Relaxed surfaces of Fe13Co3 (P4/mmm)

Miller indices refer to the conventional cell with roughly a = 5.7 Å, c = 5.7 Å. A slab's termination, or an adsorbate's site, needn't be the most stable one. Unless it was free, the lattice is the bulk crystal's, which may come from another functional.

A (101) slab with H added as an adsorbate (18 Co, 78 Fe and 1 H atoms, net moment 247.2 μB), relaxed in r2SCAN with the first 48 atoms held:
97
Lattice="5.6886 8.0439 0 -5.6886 8.0439 0 0 0 24.2104" pbc="T T F"
Fe 0 2.012 5.836
Fe -1.434 4.024 5.845
Fe 1.434 4.024 5.845
Fe -2.844 6.042 5.801
Fe 2.844 6.042 5.801
Fe -4.272 8.043 5.825
Fe -1.416 8.043 5.825
Fe 1.416 8.043 5.825
Fe 4.272 8.043 5.825
Fe 0 10.056 5.836
Fe -1.434 12.068 5.845
Fe 1.434 12.068 5.845
Co 0 6.028 5.913
Co -2.844 10.048 5.906
Co 2.844 10.048 5.906
Co 0 14.072 5.913
Fe 0 0.004 7.837
Fe -1.429 2.021 7.842
Fe 1.429 2.021 7.842
Co -2.844 4.028 7.833
Fe 0 4.012 7.83
Co 2.844 4.028 7.833
Fe -1.433 6.016 7.837
Fe 1.433 6.016 7.837
Fe -2.844 8.03 7.832
Fe 0 8.048 7.837
Fe 2.844 8.03 7.832
Fe -1.429 10.065 7.842
Fe 1.429 10.065 7.842
Fe 0 12.056 7.83
Fe -1.433 14.06 7.837
Fe 1.433 14.06 7.837
Fe -1.43 4.017 9.842
Fe 1.43 4.017 9.842
Fe -1.43 12.061 9.842
Fe 1.43 12.061 9.842
Co 0 2.009 9.855
Co -2.844 6.03 9.855
Fe 0 6.03 9.855
Co 2.844 6.03 9.855
Fe -4.259 8.044 9.869
Fe -1.43 8.044 9.869
Fe 1.43 8.044 9.869
Fe 4.259 8.044 9.869
Fe -2.844 10.052 9.855
Co 0 10.052 9.855
Fe 2.844 10.052 9.855
Fe 0 14.074 9.855
Fe 0 4.02 11.862
Fe -4.252 6.046 11.864
Fe -1.434 6.044 11.863
Fe 1.434 6.044 11.863
Fe 4.252 6.046 11.864
Co -2.844 8.044 11.868
Fe 0 8.038 11.872
Co 2.844 8.044 11.868
Fe -4.264 10.036 11.861
Fe -1.423 10.039 11.86
Fe 1.423 10.039 11.86
Fe 4.264 10.036 11.861
Fe -2.844 12.06 11.868
Fe 0 12.068 11.864
Fe 2.844 12.06 11.868
Fe 0 16.081 11.874
Fe 0 2.008 13.891
Fe -1.422 4.019 13.898
Fe 1.422 4.019 13.898
Fe -2.837 6.033 13.888
Co 0 6.025 13.878
Fe 2.837 6.033 13.888
Fe -4.261 8.034 13.883
Fe -1.427 8.039 13.879
Fe 1.427 8.039 13.879
Fe 4.261 8.034 13.883
Co -2.841 10.043 13.872
Co 2.841 10.043 13.872
Fe 0 10.053 13.892
Fe -1.422 12.065 13.899
Fe 1.422 12.065 13.899
Co 0 14.07 13.884
Co -2.843 4.033 15.818
Co 2.843 4.033 15.818
Fe 0 0.014 15.934
Fe -1.412 6 15.883
Fe 1.412 6 15.883
Fe -2.848 8.015 15.907
Fe 0 8.049 15.916
Fe 2.848 8.015 15.907
Fe -4.206 10.064 15.852
Fe -1.463 10.065 15.863
Fe 1.463 10.065 15.863
Fe 4.206 10.064 15.852
Fe -1.413 14.043 15.854
Fe 1.413 14.043 15.854
Fe 0 3.971 15.951
Fe 0 12.042 15.966
H 0 6.498 16.873

A (101) slab with H added as an adsorbate (18 Co, 78 Fe and 1 H atoms, net moment 247.4 μB), relaxed in r2SCAN with the first 48 atoms held:
97
Lattice="5.6886 8.0439 0 -5.6886 8.0439 0 0 0 24.2104" pbc="T T F"
Fe 0 2.012 5.836
Fe -1.434 4.024 5.845
Fe 1.434 4.024 5.845
Fe -2.844 6.042 5.801
Fe 2.844 6.042 5.801
Fe -4.272 8.043 5.825
Fe -1.416 8.043 5.825
Fe 1.416 8.043 5.825
Fe 4.272 8.043 5.825
Fe 0 10.056 5.836
Fe -1.434 12.068 5.845
Fe 1.434 12.068 5.845
Co 0 6.028 5.913
Co -2.844 10.048 5.906
Co 2.844 10.048 5.906
Co 0 14.072 5.913
Fe 0 0.004 7.837
Fe -1.429 2.021 7.842
Fe 1.429 2.021 7.842
Co -2.844 4.028 7.833
Fe 0 4.012 7.83
Co 2.844 4.028 7.833
Fe -1.433 6.016 7.837
Fe 1.433 6.016 7.837
Fe -2.844 8.03 7.832
Fe 0 8.048 7.837
Fe 2.844 8.03 7.832
Fe -1.429 10.065 7.842
Fe 1.429 10.065 7.842
Fe 0 12.056 7.83
Fe -1.433 14.06 7.837
Fe 1.433 14.06 7.837
Fe -1.43 4.017 9.842
Fe 1.43 4.017 9.842
Fe -1.43 12.061 9.842
Fe 1.43 12.061 9.842
Co 0 2.009 9.855
Co -2.844 6.03 9.855
Fe 0 6.03 9.855
Co 2.844 6.03 9.855
Fe -4.259 8.044 9.869
Fe -1.43 8.044 9.869
Fe 1.43 8.044 9.869
Fe 4.259 8.044 9.869
Fe -2.844 10.052 9.855
Co 0 10.052 9.855
Fe 2.844 10.052 9.855
Fe 0 14.074 9.855
Fe 0.001 4.025 11.862
Fe 2.844 4.02 11.868
Fe -4.255 6.045 11.86
Fe -1.434 6.045 11.86
Fe 1.433 6.047 11.863
Fe 4.256 6.047 11.863
Co -2.844 8.045 11.869
Fe 0 8.039 11.87
Co 2.844 8.046 11.87
Fe -4.264 10.039 11.863
Fe -1.424 10.039 11.863
Fe 1.422 10.039 11.862
Fe 4.267 10.039 11.862
Fe -0.001 12.069 11.862
Fe 2.844 12.061 11.868
Fe 0 16.083 11.87
Fe 0.005 2.013 13.898
Fe -1.421 4.022 13.897
Fe 1.422 4.023 13.9
Fe -2.844 6.037 13.879
Co -0.003 6.032 13.884
Fe 2.844 6.038 13.878
Fe -4.262 8.04 13.878
Fe -1.426 8.04 13.878
Fe 1.425 8.045 13.883
Fe 4.263 8.045 13.883
Co 2.844 10.049 13.873
Co -2.844 10.052 13.869
Fe -0.005 10.057 13.898
Fe -1.421 12.067 13.9
Fe 1.421 12.066 13.897
Co 0.003 14.076 13.884
Co -2.844 4.033 15.816
Co 2.844 4.062 15.818
Fe -0.009 0.02 15.931
Fe -1.425 6.009 15.858
Fe 1.403 6.011 15.85
Fe -2.844 8.032 15.889
Fe 2.844 8.025 15.909
Fe 0.009 8.064 15.931
Fe -4.222 10.068 15.884
Fe -1.467 10.068 15.884
Fe 1.466 10.076 15.86
Fe 4.222 10.076 15.86
Fe -1.403 14.055 15.85
Fe 1.425 14.053 15.858
Fe 0.003 3.998 15.96
Fe -0.003 12.041 15.959
H -2.844 9.524 16.895

A (101) slab with H added as an adsorbate (18 Co, 78 Fe and 1 H atoms, net moment 247.4 μB), relaxed in r2SCAN with the first 48 atoms held:
97
Lattice="5.6886 8.0439 0 -5.6886 8.0439 0 0 0 24.2104" pbc="T T F"
Fe 0 0.019 5.784
Fe 0 3.998 5.757
Fe -2.844 8.022 5.812
Fe 2.844 8.022 5.812
Fe 0 8.063 5.784
Fe 0 12.042 5.757
Co -2.844 4.032 5.894
Co 2.844 4.032 5.894
Fe -1.414 6.004 5.854
Fe 1.414 6.004 5.854
Fe -4.216 10.072 5.85
Fe -1.473 10.072 5.85
Fe 1.473 10.072 5.85
Fe 4.216 10.072 5.85
Fe -1.414 14.048 5.854
Fe 1.414 14.048 5.854
Fe 0 2.009 7.82
Fe -1.422 4.021 7.815
Fe 1.422 4.021 7.815
Fe -2.844 6.036 7.83
Co 0 6.03 7.824
Fe 2.844 6.036 7.83
Fe -4.263 8.04 7.83
Fe -1.425 8.04 7.83
Fe 1.425 8.04 7.83
Fe 4.263 8.04 7.83
Co -2.844 10.046 7.837
Co 2.844 10.046 7.837
Fe 0 10.053 7.82
Fe -1.422 12.065 7.815
Fe 1.422 12.065 7.815
Co 0 14.074 7.824
Fe 0 4.019 9.844
Fe -4.259 6.043 9.842
Fe -1.43 6.043 9.842
Fe 1.43 6.043 9.842
Fe 4.259 6.043 9.842
Co -2.844 8.041 9.844
Fe 0 8.041 9.844
Co 2.844 8.041 9.844
Fe -4.259 10.039 9.846
Fe -1.43 10.039 9.846
Fe 1.43 10.039 9.846
Fe 4.259 10.039 9.846
Fe -2.844 12.063 9.844
Fe 0 12.063 9.844
Fe 2.844 12.063 9.844
Fe 0 16.085 9.844
Co 0 2.01 11.849
Fe -4.255 8.045 11.842
Fe -1.434 8.046 11.844
Fe 1.434 8.046 11.844
Fe 4.255 8.045 11.842
Fe -1.427 4.021 11.865
Fe 1.427 4.021 11.865
Co -2.845 6.03 11.851
Fe 0 6.035 11.854
Co 2.845 6.03 11.851
Fe -2.845 10.057 11.854
Co 0 10.052 11.85
Fe 2.845 10.057 11.854
Fe -1.428 12.062 11.867
Fe 1.428 12.062 11.867
Fe 0 14.076 11.856
Fe 0 0.006 13.866
Fe -1.426 2.028 13.865
Fe 1.426 2.028 13.865
Co -2.841 4.032 13.875
Fe 0 4.018 13.88
Co 2.841 4.032 13.875
Fe -4.254 6.017 13.876
Fe -1.436 6.022 13.872
Fe 1.436 6.022 13.872
Fe 4.254 6.017 13.876
Fe -2.851 8.035 13.886
Fe 2.851 8.035 13.886
Fe 0 8.052 13.876
Fe -1.431 10.067 13.868
Fe 1.431 10.067 13.868
Fe 0 12.059 13.879
Co 0 6.039 15.794
Co -2.845 10.058 15.803
Co 2.845 10.058 15.803
Co 0 14.043 15.8
Fe 0 2.015 15.89
Fe -1.424 4.031 15.862
Fe 1.424 4.031 15.862
Fe -2.848 6.051 15.916
Fe 2.848 6.051 15.916
Fe -1.425 8.049 15.891
Fe 1.425 8.049 15.891
Fe -4.272 8.06 15.905
Fe 4.272 8.06 15.905
Fe 0 10.058 15.879
Fe -1.447 12.065 15.862
Fe 1.447 12.065 15.862
H 0 0.523 16.895

A (101) slab with O added as an adsorbate (18 Co, 78 Fe and 1 O atoms, net moment 247.1 μB), relaxed in r2SCAN with the first 48 atoms held:
97
Lattice="5.6886 8.0439 0 -5.6886 8.0439 0 0 0 24.2104" pbc="T T F"
Fe 0 2.012 5.836
Fe -1.434 4.024 5.845
Fe 1.434 4.024 5.845
Fe -2.844 6.042 5.801
Fe 2.844 6.042 5.801
Fe -4.272 8.043 5.825
Fe -1.416 8.043 5.825
Fe 1.416 8.043 5.825
Fe 4.272 8.043 5.825
Fe 0 10.056 5.836
Fe -1.434 12.068 5.845
Fe 1.434 12.068 5.845
Co 0 6.028 5.913
Co -2.844 10.048 5.906
Co 2.844 10.048 5.906
Co 0 14.072 5.913
Fe 0 0.004 7.837
Fe -1.429 2.021 7.842
Fe 1.429 2.021 7.842
Co -2.844 4.028 7.833
Fe 0 4.012 7.83
Co 2.844 4.028 7.833
Fe -1.433 6.016 7.837
Fe 1.433 6.016 7.837
Fe -2.844 8.03 7.832
Fe 0 8.048 7.837
Fe 2.844 8.03 7.832
Fe -1.429 10.065 7.842
Fe 1.429 10.065 7.842
Fe 0 12.056 7.83
Fe -1.433 14.06 7.837
Fe 1.433 14.06 7.837
Fe -1.43 4.017 9.842
Fe 1.43 4.017 9.842
Fe -1.43 12.061 9.842
Fe 1.43 12.061 9.842
Co 0 2.009 9.855
Co -2.844 6.03 9.855
Fe 0 6.03 9.855
Co 2.844 6.03 9.855
Fe -4.259 8.044 9.869
Fe -1.43 8.044 9.869
Fe 1.43 8.044 9.869
Fe 4.259 8.044 9.869
Fe -2.844 10.052 9.855
Co 0 10.052 9.855
Fe 2.844 10.052 9.855
Fe 0 14.074 9.855
Fe 0 4.021 11.856
Fe -4.254 6.046 11.864
Fe -1.429 6.046 11.851
Fe 1.429 6.046 11.851
Fe 4.254 6.046 11.864
Co -2.845 8.046 11.869
Fe 0 8.043 11.867
Co 2.845 8.046 11.869
Fe -4.265 10.035 11.865
Fe -1.425 10.041 11.863
Fe 1.425 10.041 11.863
Fe 4.265 10.035 11.865
Fe -2.844 12.06 11.868
Fe 0 12.067 11.869
Fe 2.844 12.06 11.868
Fe 0 16.081 11.88
Fe 0 1.988 13.9
Fe -1.414 4.012 13.889
Fe 1.414 4.012 13.889
Fe -2.82 6.037 13.858
Co 0 6.03 13.868
Fe 2.82 6.037 13.858
Fe -4.26 8.028 13.899
Fe 4.26 8.028 13.899
Fe -1.417 8.051 13.872
Fe 1.417 8.051 13.872
Co -2.845 10.048 13.876
Co 2.845 10.048 13.876
Fe 0 10.079 13.892
Fe -1.423 12.082 13.91
Fe 1.423 12.082 13.91
Co 0 14.075 13.866
Co -2.815 4.009 15.807
Co 2.815 4.009 15.807
Fe -1.403 6.012 15.83
Fe 1.403 6.012 15.83
Fe -4.134 6.011 15.87
Fe 4.134 6.011 15.87
Fe -2.803 8.054 15.89
Fe 0 8.083 15.926
Fe 2.803 8.054 15.89
Fe -4.245 10.049 15.868
Fe 4.245 10.049 15.868
Fe -1.448 10.115 15.858
Fe 1.448 10.115 15.858
Fe 0 3.985 15.955
Fe 0 16.046 16.041
Fe 0 12.119 16.069
O 0.001 14.109 16.917

A (101) slab with O added as an adsorbate (18 Co, 78 Fe and 1 O atoms, net moment 247.4 μB), relaxed in r2SCAN with the first 48 atoms held:
97
Lattice="5.6886 8.0439 0 -5.6886 8.0439 0 0 0 24.2104" pbc="T T F"
Fe 0 2.012 5.836
Fe -1.434 4.024 5.845
Fe 1.434 4.024 5.845
Fe -2.844 6.042 5.801
Fe 2.844 6.042 5.801
Fe -4.272 8.043 5.825
Fe -1.416 8.043 5.825
Fe 1.416 8.043 5.825
Fe 4.272 8.043 5.825
Fe 0 10.056 5.836
Fe -1.434 12.068 5.845
Fe 1.434 12.068 5.845
Co 0 6.028 5.913
Co -2.844 10.048 5.906
Co 2.844 10.048 5.906
Co 0 14.072 5.913
Fe 0 0.004 7.837
Fe -1.429 2.021 7.842
Fe 1.429 2.021 7.842
Co -2.844 4.028 7.833
Fe 0 4.012 7.83
Co 2.844 4.028 7.833
Fe -1.433 6.016 7.837
Fe 1.433 6.016 7.837
Fe -2.844 8.03 7.832
Fe 0 8.048 7.837
Fe 2.844 8.03 7.832
Fe -1.429 10.065 7.842
Fe 1.429 10.065 7.842
Fe 0 12.056 7.83
Fe -1.433 14.06 7.837
Fe 1.433 14.06 7.837
Fe -1.43 4.017 9.842
Fe 1.43 4.017 9.842
Fe -1.43 12.061 9.842
Fe 1.43 12.061 9.842
Co 0 2.009 9.855
Co -2.844 6.03 9.855
Fe 0 6.03 9.855
Co 2.844 6.03 9.855
Fe -4.259 8.044 9.869
Fe -1.43 8.044 9.869
Fe 1.43 8.044 9.869
Fe 4.259 8.044 9.869
Fe -2.844 10.052 9.855
Co 0 10.052 9.855
Fe 2.844 10.052 9.855
Fe 0 14.074 9.855
Fe 0.002 4.028 11.854
Fe -4.261 6.046 11.867
Fe -1.435 6.05 11.859
Fe 1.437 6.048 11.863
Fe 4.256 6.045 11.866
Co -2.847 8.043 11.869
Fe 0.003 8.039 11.874
Co 2.844 8.044 11.871
Fe -4.265 10.039 11.857
Fe -1.425 10.036 11.861
Fe 1.423 10.039 11.858
Fe 4.266 10.039 11.856
Fe -2.841 12.061 11.867
Fe -0.003 12.066 11.863
Fe 2.843 12.064 11.862
Fe 0.001 16.082 11.876
Fe 0.001 2.011 13.878
Fe -1.419 4.026 13.882
Fe 1.42 4.02 13.885
Fe -2.846 6.039 13.876
Co 0.003 6.033 13.878
Fe 2.854 6.03 13.89
Fe -4.272 8.04 13.896
Fe -1.427 8.039 13.882
Fe 1.435 8.04 13.894
Fe 4.262 8.036 13.874
Co -2.85 10.039 13.864
Fe 0.003 10.049 13.889
Co 2.847 10.045 13.864
Fe -1.416 12.064 13.902
Fe 1.423 12.062 13.891
Co -0.012 14.067 13.901
Fe -1.456 2.059 15.82
Co -2.835 4.032 15.806
Fe 1.414 5.985 15.832
Fe -1.485 10.045 15.844
Co -2.852 12.035 15.796
Fe 1.416 14.013 15.828
Fe 0.003 4.002 15.948
Fe -1.405 6.008 15.858
Fe -2.855 8.01 15.909
Fe 0.015 8.064 15.928
Fe -4.227 10.063 15.863
Fe 1.489 10.071 15.856
Fe -5.675 8.042 15.973
Fe 2.833 8.021 15.958
Fe 0 11.988 15.964
Fe -1.434 13.94 15.987
O 4.27 7.47 17.045

A (101) slab with O added as an adsorbate (18 Co, 78 Fe and 1 O atoms, net moment 247.4 μB), relaxed in r2SCAN with the first 48 atoms held:
97
Lattice="5.6886 8.0439 0 -5.6886 8.0439 0 0 0 24.2104" pbc="T T F"
Fe 0 0.019 5.784
Fe 0 3.998 5.757
Fe -2.844 8.022 5.812
Fe 2.844 8.022 5.812
Fe 0 8.063 5.784
Fe 0 12.042 5.757
Co -2.844 4.032 5.894
Co 2.844 4.032 5.894
Fe -1.414 6.004 5.854
Fe 1.414 6.004 5.854
Fe -4.216 10.072 5.85
Fe -1.473 10.072 5.85
Fe 1.473 10.072 5.85
Fe 4.216 10.072 5.85
Fe -1.414 14.048 5.854
Fe 1.414 14.048 5.854
Fe 0 2.009 7.82
Fe -1.422 4.021 7.815
Fe 1.422 4.021 7.815
Fe -2.844 6.036 7.83
Co 0 6.03 7.824
Fe 2.844 6.036 7.83
Fe -4.263 8.04 7.83
Fe -1.425 8.04 7.83
Fe 1.425 8.04 7.83
Fe 4.263 8.04 7.83
Co -2.844 10.046 7.837
Co 2.844 10.046 7.837
Fe 0 10.053 7.82
Fe -1.422 12.065 7.815
Fe 1.422 12.065 7.815
Co 0 14.074 7.824
Fe 0 4.019 9.844
Fe -4.259 6.043 9.842
Fe -1.43 6.043 9.842
Fe 1.43 6.043 9.842
Fe 4.259 6.043 9.842
Co -2.844 8.041 9.844
Fe 0 8.041 9.844
Co 2.844 8.041 9.844
Fe -4.259 10.039 9.846
Fe -1.43 10.039 9.846
Fe 1.43 10.039 9.846
Fe 4.259 10.039 9.846
Fe -2.844 12.063 9.844
Fe 0 12.063 9.844
Fe 2.844 12.063 9.844
Fe 0 16.085 9.844
Co -2.844 6.032 11.847
Fe -4.258 8.048 11.838
Fe -1.43 8.048 11.838
Fe 1.434 8.047 11.844
Fe 4.255 8.047 11.844
Co 0.001 2.012 11.851
Fe -1.428 4.021 11.862
Fe 1.428 4.021 11.873
Fe 0.001 6.036 11.854
Co 2.844 6.033 11.855
Fe -2.844 10.059 11.861
Co -0.001 10.056 11.851
Fe 2.844 10.059 11.854
Fe -1.428 12.065 11.873
Fe 1.428 12.064 11.862
Fe -0.001 14.079 11.854
Fe 0.001 0.014 13.872
Fe -1.43 2.029 13.865
Fe 1.429 2.037 13.879
Co -2.844 4.038 13.873
Fe -0.006 4.02 13.876
Co 2.844 4.037 13.874
Fe -4.253 6.024 13.866
Fe -1.435 6.024 13.866
Fe 1.438 6.021 13.877
Fe 4.25 6.021 13.877
Fe -2.844 8.044 13.865
Fe 2.844 8.029 13.889
Fe -0.001 8.058 13.872
Fe -1.429 10.081 13.879
Fe 1.43 10.073 13.865
Fe 0.006 12.064 13.876
Co -0.01 6.074 15.775
Co -2.844 10.045 15.836
Co 2.844 10.067 15.804
Co 0.01 14.118 15.775
Fe -0.014 2.019 15.882
Fe -1.429 4.031 15.855
Fe 1.355 4.05 15.902
Fe -2.844 6.061 15.91
Fe -4.251 8.065 15.871
Fe -1.437 8.065 15.871
Fe 1.434 8.063 15.887
Fe 4.255 8.063 15.887
Fe 0.014 10.062 15.882
Fe -1.355 12.093 15.902
Fe 1.429 12.075 15.855
Fe 2.844 6.077 16.015
O 2.844 4.395 16.995

A (101) slab (18 Co and 78 Fe atoms, net moment 247.6 μB), relaxed in r2SCAN with the first 48 atoms held:
96
Lattice="5.6886 8.0439 0 -5.6886 8.0439 0 0 0 24.2104" pbc="T T F"
Fe 0 2.012 5.836
Fe -1.434 4.024 5.845
Fe 1.434 4.024 5.845
Fe -2.844 6.042 5.801
Fe 2.844 6.042 5.801
Fe -4.272 8.043 5.825
Fe -1.416 8.043 5.825
Fe 1.416 8.043 5.825
Fe 4.272 8.043 5.825
Fe 0 10.056 5.836
Fe -1.434 12.068 5.845
Fe 1.434 12.068 5.845
Co 0 6.028 5.913
Co -2.844 10.048 5.906
Co 2.844 10.048 5.906
Co 0 14.072 5.913
Fe 0 0.004 7.837
Fe -1.429 2.021 7.842
Fe 1.429 2.021 7.842
Co -2.844 4.028 7.833
Fe 0 4.012 7.83
Co 2.844 4.028 7.833
Fe -1.433 6.016 7.837
Fe 1.433 6.016 7.837
Fe -2.844 8.03 7.832
Fe 0 8.048 7.837
Fe 2.844 8.03 7.832
Fe -1.429 10.065 7.842
Fe 1.429 10.065 7.842
Fe 0 12.056 7.83
Fe -1.433 14.06 7.837
Fe 1.433 14.06 7.837
Fe -1.43 4.017 9.842
Fe 1.43 4.017 9.842
Fe -1.43 12.061 9.842
Fe 1.43 12.061 9.842
Co 0 2.009 9.855
Co -2.844 6.03 9.855
Fe 0 6.03 9.855
Co 2.844 6.03 9.855
Fe -4.259 8.044 9.869
Fe -1.43 8.044 9.869
Fe 1.43 8.044 9.869
Fe 4.259 8.044 9.869
Fe -2.844 10.052 9.855
Co 0 10.052 9.855
Fe 2.844 10.052 9.855
Fe 0 14.074 9.855
Fe 0 4.024 11.864
Fe -4.255 6.047 11.861
Fe -1.434 6.047 11.863
Fe 1.434 6.047 11.863
Fe 4.255 6.047 11.861
Co -2.845 8.045 11.869
Fe 0 8.039 11.873
Co 2.845 8.045 11.869
Fe -4.265 10.039 11.861
Fe -1.424 10.038 11.861
Fe 1.424 10.038 11.861
Fe 4.265 10.039 11.861
Fe -2.844 12.063 11.868
Fe 0 12.067 11.862
Fe 2.844 12.063 11.868
Fe 0 16.084 11.872
Fe 0 2.013 13.891
Fe -1.423 4.023 13.897
Fe 1.423 4.023 13.897
Fe -2.846 6.037 13.88
Co 0 6.03 13.884
Fe 2.846 6.037 13.88
Fe -4.263 8.042 13.883
Fe -1.428 8.04 13.883
Fe 1.428 8.04 13.883
Fe 4.263 8.042 13.883
Co -2.844 10.048 13.871
Co 2.844 10.048 13.871
Fe 0 10.054 13.891
Fe -1.42 12.066 13.897
Fe 1.42 12.066 13.897
Co 0 14.074 13.884
Co -2.845 4.036 15.817
Co 2.845 4.036 15.817
Fe 0 0.021 15.934
Fe -1.413 6.004 15.854
Fe 1.413 6.004 15.854
Fe -2.847 8.019 15.905
Fe 2.847 8.019 15.905
Fe 0 8.062 15.932
Fe -4.212 10.074 15.858
Fe -1.476 10.071 15.858
Fe 1.476 10.071 15.858
Fe 4.212 10.074 15.858
Fe -1.404 14.048 15.857
Fe 1.404 14.048 15.857
Fe 0 4 15.962
Fe 0 12.039 15.963

A (101) slab with S added as an adsorbate (18 Co, 78 Fe and 1 S atoms, net moment 246.8 μB), relaxed in r2SCAN with the first 48 atoms held:
97
Lattice="5.6886 8.0439 0 -5.6886 8.0439 0 0 0 24.2104" pbc="T T F"
Fe 0 2.012 5.836
Fe -1.434 4.024 5.845
Fe 1.434 4.024 5.845
Fe -2.844 6.042 5.801
Fe 2.844 6.042 5.801
Fe -4.272 8.043 5.825
Fe -1.416 8.043 5.825
Fe 1.416 8.043 5.825
Fe 4.272 8.043 5.825
Fe 0 10.056 5.836
Fe -1.434 12.068 5.845
Fe 1.434 12.068 5.845
Co 0 6.028 5.913
Co -2.844 10.048 5.906
Co 2.844 10.048 5.906
Co 0 14.072 5.913
Fe 0 0.004 7.837
Fe -1.429 2.021 7.842
Fe 1.429 2.021 7.842
Co -2.844 4.028 7.833
Fe 0 4.012 7.83
Co 2.844 4.028 7.833
Fe -1.433 6.016 7.837
Fe 1.433 6.016 7.837
Fe -2.844 8.03 7.832
Fe 0 8.048 7.837
Fe 2.844 8.03 7.832
Fe -1.429 10.065 7.842
Fe 1.429 10.065 7.842
Fe 0 12.056 7.83
Fe -1.433 14.06 7.837
Fe 1.433 14.06 7.837
Fe -1.43 4.017 9.842
Fe 1.43 4.017 9.842
Fe -1.43 12.061 9.842
Fe 1.43 12.061 9.842
Co 0 2.009 9.855
Co -2.844 6.03 9.855
Fe 0 6.03 9.855
Co 2.844 6.03 9.855
Fe -4.259 8.044 9.869
Fe -1.43 8.044 9.869
Fe 1.43 8.044 9.869
Fe 4.259 8.044 9.869
Fe -2.844 10.052 9.855
Co 0 10.052 9.855
Fe 2.844 10.052 9.855
Fe 0 14.074 9.855
Fe -2.842 4.019 11.869
Fe 0 4.02 11.867
Fe 2.842 4.019 11.869
Fe -4.255 6.047 11.862
Fe -1.433 6.044 11.86
Fe 1.433 6.044 11.86
Fe 4.255 6.047 11.862
Co -2.846 8.042 11.869
Fe 0 8.035 11.868
Co 2.846 8.042 11.869
Fe -4.264 10.037 11.864
Fe -1.421 10.038 11.851
Fe 1.421 10.038 11.851
Fe 4.264 10.037 11.864
Fe 0 12.071 11.859
Fe 0 16.084 11.879
Fe 0 2.006 13.893
Fe -1.419 4.013 13.901
Fe 1.419 4.013 13.901
Fe -2.844 6.035 13.881
Co 0 6.014 13.886
Fe 2.844 6.035 13.881
Fe -4.262 8.041 13.891
Fe -1.421 8.035 13.871
Fe 1.421 8.035 13.871
Fe 4.262 8.041 13.891
Co -2.834 10.045 13.86
Co 2.834 10.045 13.86
Fe 0 10.053 13.875
Fe -1.419 12.067 13.891
Fe 1.419 12.067 13.891
Co 0 14.084 13.891
Co -2.864 4.049 15.804
Co 2.864 4.049 15.804
Fe -1.457 10.064 15.84
Fe 1.457 10.064 15.84
Fe -1.394 5.982 15.852
Fe 1.394 5.982 15.852
Fe -2.811 7.995 15.887
Fe 0 8.045 15.931
Fe 2.811 7.995 15.887
Fe -4.123 10.065 15.866
Fe 4.123 10.065 15.866
Fe -1.397 14.051 15.859
Fe 1.397 14.051 15.859
Fe 0 0.028 16.015
Fe 0 3.952 16.034
Fe 0 12.046 15.96
S 0 1.97 17.462

A (101) slab with S added as an adsorbate (18 Co, 78 Fe and 1 S atoms, net moment 246.7 μB), relaxed in r2SCAN with the first 48 atoms held:
97
Lattice="5.6886 8.0439 0 -5.6886 8.0439 0 0 0 24.2104" pbc="T T F"
Fe 0 2.012 5.836
Fe -1.434 4.024 5.845
Fe 1.434 4.024 5.845
Fe -2.844 6.042 5.801
Fe 2.844 6.042 5.801
Fe -4.272 8.043 5.825
Fe -1.416 8.043 5.825
Fe 1.416 8.043 5.825
Fe 4.272 8.043 5.825
Fe 0 10.056 5.836
Fe -1.434 12.068 5.845
Fe 1.434 12.068 5.845
Co 0 6.028 5.913
Co -2.844 10.048 5.906
Co 2.844 10.048 5.906
Co 0 14.072 5.913
Fe 0 0.004 7.837
Fe -1.429 2.021 7.842
Fe 1.429 2.021 7.842
Co -2.844 4.028 7.833
Fe 0 4.012 7.83
Co 2.844 4.028 7.833
Fe -1.433 6.016 7.837
Fe 1.433 6.016 7.837
Fe -2.844 8.03 7.832
Fe 0 8.048 7.837
Fe 2.844 8.03 7.832
Fe -1.429 10.065 7.842
Fe 1.429 10.065 7.842
Fe 0 12.056 7.83
Fe -1.433 14.06 7.837
Fe 1.433 14.06 7.837
Fe -1.43 4.017 9.842
Fe 1.43 4.017 9.842
Fe -1.43 12.061 9.842
Fe 1.43 12.061 9.842
Co 0 2.009 9.855
Co -2.844 6.03 9.855
Fe 0 6.03 9.855
Co 2.844 6.03 9.855
Fe -4.259 8.044 9.869
Fe -1.43 8.044 9.869
Fe 1.43 8.044 9.869
Fe 4.259 8.044 9.869
Fe -2.844 10.052 9.855
Co 0 10.052 9.855
Fe 2.844 10.052 9.855
Fe 0 14.074 9.855
Fe 0 4.021 11.855
Fe -4.258 6.045 11.868
Fe -1.429 6.045 11.85
Fe 1.429 6.045 11.85
Fe 4.258 6.045 11.868
Co -2.846 8.044 11.869
Fe 0 8.041 11.867
Co 2.846 8.044 11.869
Fe -4.265 10.036 11.862
Fe -1.425 10.038 11.86
Fe 1.425 10.038 11.86
Fe 4.265 10.036 11.862
Fe -2.843 12.06 11.867
Fe 0 12.067 11.868
Fe 2.843 12.06 11.867
Fe 0 16.08 11.881
Fe 0 1.993 13.897
Fe -1.417 4.014 13.887
Fe 1.417 4.014 13.887
Fe -2.831 6.036 13.861
Co 0 6.028 13.867
Fe 2.831 6.036 13.861
Fe -4.261 8.033 13.895
Fe -1.419 8.045 13.871
Fe 1.419 8.045 13.871
Fe 4.261 8.033 13.895
Co -2.845 10.046 13.874
Co 2.845 10.046 13.874
Fe 0 10.071 13.89
Fe -1.421 12.074 13.901
Fe 1.421 12.074 13.901
Co 0 14.075 13.895
Co -2.818 4.012 15.8
Co 2.818 4.012 15.8
Fe -1.402 6.007 15.833
Fe 1.402 6.007 15.833
Fe 0 3.99 15.95
Fe -4.14 6.008 15.863
Fe 4.14 6.008 15.863
Fe -2.803 8.046 15.891
Fe 2.803 8.046 15.891
Fe 0 8.078 15.923
Fe -4.24 10.059 15.863
Fe -1.454 10.099 15.853
Fe 1.454 10.099 15.853
Fe 4.24 10.059 15.863
Fe 0 12.098 16.046
Fe 0 16.075 16.028
S 0 14.114 17.466
